Relaxed crystal structures

CsPb2Cl5 (I4/mcm), relaxed in r2SCAN+rVV10:
{"group": "I4/mcm", "cell": {"a": 8.083, "c": 14.506}, "sites": [["Cs", "4a", 0, 0, 0.25], ["Pb", "8h", 0.1651, 0.6651, 0], ["Cl", "4c", 0, 0, 0], ["Cl", "16l", 0.1537, 0.6537, 0.3725]]}

Tl2ErCl5 (Pnma), relaxed in r2SCAN+rVV10:
{"group": "Pnma", "cell": {"a": 12.539, "b": 8.49, "c": 8.034}, "sites": [["Tl", "8d", 0.1687, 0.0152, 0.0801], ["Er", "4c", 0.0058, 0.25, 0.5736], ["Cl", "4c", 0.0075, 0.25, 0.9086], ["Cl", "4c", 0.1872, 0.25, 0.4114], ["Cl", "4c", 0.3012, 0.25, 0.855], ["Cl", "8d", 0.0626, 0.5474, 0.6689]]}

Cs2AsCl5 (I4mm), relaxed in r2SCAN+rVV10:
{"group": "I4mm", "cell": {"a": 7.582, "c": 9.253}, "sites": [["Cs", "4b", 0, 0.5, 0], ["As", "2a", 0, 0, 0.2436], ["Cl", "2a", 0, 0, 0.0051], ["Cl", "8c", 0.2331, 0.2331, 0.2498]]}

LiYb2Cl5 (C2/c), relaxed in r2SCAN+rVV10:
{"group": "C2/c", "cell": {"a": 15.086, "b": 6.408, "c": 7.072, "beta": 95.8}, "sites": [["Li", "4c", 0.25, 0.25, 0], ["Yb", "8f", 0.1037, 0.2248, 0.5705], ["Cl", "4e", 0, 0.0706, 0.25], ["Cl", "8f", 0.0911, 0.3796, 0.9266], ["Cl", "8f", 0.2194, 0.0742, 0.3145]]}

K2CuCl5 (I4mm), relaxed in r2SCAN+rVV10:
{"group": "I4mm", "cell": {"a": 7.004, "c": 8.509}, "sites": [["K", "4b", 0, 0.5, 0], ["Cu", "2a", 0, 0, 0.2224], ["Cl", "2a", 0, 0, 0.9306], ["Cl", "8c", 0.2222, 0.2222, 0.2545]]}

K2CuCl5 (Pnma), relaxed in r2SCAN+rVV10:
{"group": "Pnma", "cell": {"a": 8.509, "b": 6.688, "c": 13.67}, "sites": [["K", "4c", 0.0393, 0.25, 0.2009], ["K", "4c", 0.3219, 0.25, 0.9176], ["Cu", "4c", 0.3195, 0.25, 0.5607], ["Cl", "4a", 0, 0, 0], ["Cl", "4c", 0.2075, 0.25, 0.4041], ["Cl", "4c", 0.462, 0.25, 0.7018], ["Cl", "8d", 0.1554, 0.4989, 0.6153]]}
